Relaxed structures: Fd-3m Si(111) on F-43m BeS(110)

5 cells of Si(111) on 4 of BeS(110), with [1-21] along [1-10]; the film is strained by +3.4% and +1.3% in the plane and −0.9% along its normal. The learned potential PET-MAD placed the film on the substrate, for up to three pairs of terminations. DFT then relaxed up to 6 Å on each side of the interface, with the rest of the substrate held and the rest of the film rigid, and the same atoms of each slab alone.

The interface (Be44H5S44Si80), relaxed in r2SCAN+rVV10:
173
Lattice="-6.8798 0 0 -3.4399 -9.7294 0 0 0 57.6" pbc="T T F"
S -8.602 -6.14 7.133
S -5.162 -6.14 7.133
S -5.162 -1.275 7.133
S -1.722 -1.275 7.133
Be -6.882 -5.204 7.624
Be -3.442 -5.204 7.624
Be -6.882 -0.339 7.624
Be -3.442 -0.339 7.624
S -6.878 -8.509 8.941
S -3.438 -8.509 8.941
Be -8.597 -7.295 8.883
Be -5.158 -7.295 8.883
S -6.878 -3.645 8.941
S -3.438 -3.645 8.941
Be -5.158 -2.43 8.883
Be -1.718 -2.43 8.883
S -8.599 -6.088 10.639
S -5.159 -6.088 10.639
S -5.159 -1.223 10.639
S -1.72 -1.223 10.639
Be -6.879 -4.868 10.669
Be -3.439 -4.868 10.669
Be -6.879 -0.004 10.669
Be -3.439 -0.004 10.669
S -6.88 -8.513 12.362
S -3.44 -8.513 12.362
Be -8.6 -7.297 12.362
Be -5.16 -7.297 12.362
S -6.88 -3.649 12.362
S -3.44 -3.649 12.362
Be -5.16 -2.432 12.362
Be -1.72 -2.432 12.362
S -8.6 -6.081 14.082
S -5.16 -6.081 14.082
Be -6.88 -4.865 14.082
Be -3.44 -4.865 14.082
S -5.16 -1.216 14.082
S -1.72 -1.216 14.082
Be -3.44 0 14.082
Be 0 0 14.082
S -6.88 -8.513 15.802
S -3.44 -8.513 15.802
Be -8.6 -7.297 15.802
Be -5.16 -7.297 15.802
S -6.88 -3.649 15.802
S -3.44 -3.649 15.802
Be -5.16 -2.432 15.802
Be -1.72 -2.432 15.802
S -8.6 -6.081 17.522
S -5.16 -6.081 17.522
Be -6.88 -4.865 17.522
Be -3.44 -4.865 17.522
S -5.16 -1.216 17.522
S -1.72 -1.216 17.522
Be -3.44 0 17.522
Be 0 0 17.522
S -6.88 -8.513 19.242
S -3.44 -8.513 19.242
Be -8.6 -7.297 19.242
Be -5.16 -7.297 19.242
S -6.88 -3.649 19.242
S -3.44 -3.649 19.242
Be -5.16 -2.432 19.242
Be -1.72 -2.432 19.242
S -8.616 -6.087 20.948
Be -3.459 -4.886 20.921
S -1.73 -1.187 20.91
Be -6.882 -9.708 20.951
Be -3.459 -9.699 20.99
S -5.172 -6.095 20.997
Be -6.891 -4.868 20.969
S -5.171 -1.189 20.989
S -3.468 -3.616 22.589
Be -1.735 -2.428 22.584
S -6.891 -8.443 22.685
Be -8.644 -7.272 22.703
S -6.905 -3.622 22.651
Be -5.196 -2.444 22.696
S -3.466 -8.519 22.759
Be -5.141 -7.295 22.755
Be -3.416 -5.038 24.003
Be -3.439 -0.231 24.009
S -1.834 -1.355 24.282
S -8.633 -6.068 24.362
S -5.185 -5.861 24.54
Be -7.099 -4.656 24.46
S -5.169 -1.195 24.47
Be -0.233 -0.073 24.466
Si -7.676 -3.645 26.442
Si -4.244 -9.396 26.58
Si -4.45 -1.65 26.667
Si -7.793 -7.486 26.801
Si -4.463 -5.66 26.762
Si -3.153 -3.644 27.151
Si -6.568 -9.447 27.301
Si -6.708 -1.681 27.436
Si -3.178 -7.528 27.474
Si -6.711 -5.53 27.537
Si -3.23 -3.619 29.615
Si -6.664 -9.475 29.692
Si -3.224 -7.487 29.803
Si -6.667 -5.569 29.847
Si -6.671 -1.687 29.768
Si -8.941 -9.459 30.486
Si -5.518 -7.534 30.506
Si -2.08 -5.536 30.502
Si -5.482 -3.612 30.495
Si -2.076 -1.69 30.476
Si -8.934 -9.464 32.852
Si -5.494 -7.518 32.852
Si -2.054 -5.572 32.852
Si -5.494 -3.627 32.852
Si -2.054 -1.681 32.852
Si -4.335 -9.465 33.602
Si -7.775 -7.519 33.602
Si -4.335 -5.573 33.602
Si -7.775 -3.627 33.602
Si -4.335 -1.681 33.602
Si -4.347 -9.464 35.957
Si -7.787 -7.518 35.957
Si -4.347 -5.572 35.957
Si -7.787 -3.627 35.957
Si -4.347 -1.681 35.957
Si -6.628 -9.465 36.708
Si -3.189 -7.519 36.708
Si -6.628 -5.573 36.708
Si -3.189 -3.627 36.708
Si -6.628 -1.681 36.708
Si -6.64 -9.464 39.063
Si -3.2 -7.518 39.063
Si -6.64 -5.572 39.063
Si -3.2 -3.627 39.063
Si -6.64 -1.681 39.063
Si -8.922 -9.465 39.814
Si -5.482 -7.519 39.814
Si -2.042 -5.573 39.814
Si -5.482 -3.627 39.814
Si -2.042 -1.681 39.814
Si -8.934 -9.464 42.169
Si -5.494 -7.518 42.169
Si -2.054 -5.572 42.169
Si -5.494 -3.627 42.169
Si -2.054 -1.681 42.169
Si -4.335 -9.465 42.92
Si -7.775 -7.519 42.92
Si -4.335 -5.573 42.92
Si -7.775 -3.627 42.92
Si -4.335 -1.681 42.92
Si -4.334 -9.464 45.271
Si -7.774 -7.518 45.271
Si -4.334 -5.572 45.271
Si -7.774 -3.627 45.271
Si -4.334 -1.681 45.271
Si -6.614 -9.464 46.019
Si -3.174 -7.519 46.019
Si -6.614 -5.573 46.019
Si -3.174 -3.627 46.019
Si -6.614 -1.681 46.019
Si -6.617 -9.463 48.372
Si -3.177 -7.517 48.372
Si -6.617 -5.572 48.372
Si -3.177 -3.626 48.372
Si -6.617 -1.68 48.372
Si -8.897 -9.462 49.092
Si -5.457 -7.516 49.092
Si -2.017 -5.57 49.092
Si -5.457 -3.624 49.092
Si -2.017 -1.679 49.092
H -8.893 -9.461 50.588
H -5.454 -7.515 50.588
H -2.014 -5.569 50.588
H -5.454 -3.623 50.588
H -2.014 -1.677 50.588

The strained slab of Fd-3m Si(111) alone (H5Si80), relaxed in r2SCAN+rVV10:
85
Lattice="-6.8798 0 0 -3.4399 -9.7294 0 0 0 38.4" pbc="T T F"
Si -4.498 -9.267 7.321
Si -7.938 -7.321 7.321
Si -4.498 -5.375 7.32
Si -7.938 -3.429 7.32
Si -4.498 -1.484 7.32
Si -6.779 -9.266 7.874
Si -3.339 -7.32 7.874
Si -6.778 -5.374 7.874
Si -3.338 -3.429 7.874
Si -6.778 -1.482 7.874
Si -6.771 -9.265 10.258
Si -3.332 -7.319 10.258
Si -6.77 -5.373 10.258
Si -3.331 -3.428 10.258
Si -6.771 -1.481 10.258
Si -9.051 -9.264 10.998
Si -5.612 -7.319 10.998
Si -2.171 -5.374 10.998
Si -5.611 -3.427 10.998
Si -2.171 -1.482 10.998
Si -9.052 -9.267 13.364
Si -5.612 -7.321 13.364
Si -2.172 -5.376 13.364
Si -5.612 -3.43 13.364
Si -2.172 -1.484 13.364
Si -4.454 -9.268 14.115
Si -7.893 -7.322 14.115
Si -4.454 -5.376 14.115
Si -7.893 -3.43 14.115
Si -4.454 -1.484 14.115
Si -4.465 -9.267 16.47
Si -7.905 -7.321 16.47
Si -4.465 -5.376 16.47
Si -7.905 -3.43 16.47
Si -4.465 -1.484 16.47
Si -6.747 -9.268 17.221
Si -3.307 -7.322 17.221
Si -6.747 -5.376 17.221
Si -3.307 -3.43 17.221
Si -6.747 -1.484 17.221
Si -6.758 -9.267 19.576
Si -3.319 -7.321 19.576
Si -6.758 -5.376 19.576
Si -3.319 -3.43 19.576
Si -6.758 -1.484 19.576
Si -9.04 -9.268 20.327
Si -5.6 -7.322 20.327
Si -2.16 -5.376 20.327
Si -5.6 -3.43 20.327
Si -2.16 -1.484 20.327
Si -9.052 -9.267 22.682
Si -5.612 -7.321 22.682
Si -2.172 -5.376 22.682
Si -5.612 -3.43 22.682
Si -2.172 -1.484 22.682
Si -4.454 -9.268 23.433
Si -7.893 -7.322 23.433
Si -4.454 -5.376 23.433
Si -7.893 -3.43 23.433
Si -4.454 -1.484 23.433
Si -4.452 -9.267 25.784
Si -7.892 -7.322 25.784
Si -4.452 -5.376 25.784
Si -7.892 -3.43 25.784
Si -4.452 -1.484 25.784
Si -6.732 -9.268 26.532
Si -3.292 -7.322 26.532
Si -6.732 -5.376 26.532
Si -3.292 -3.43 26.532
Si -6.732 -1.484 26.532
Si -6.735 -9.266 28.885
Si -3.296 -7.321 28.885
Si -6.735 -5.375 28.885
Si -3.296 -3.429 28.885
Si -6.735 -1.483 28.885
Si -9.015 -9.265 29.605
Si -5.575 -7.319 29.605
Si -2.135 -5.373 29.605
Si -5.575 -3.428 29.605
Si -2.135 -1.482 29.605
H -9.012 -9.264 31.101
H -5.572 -7.318 31.101
H -2.132 -5.372 31.101
H -5.572 -3.427 31.101
H -2.132 -1.481 31.101
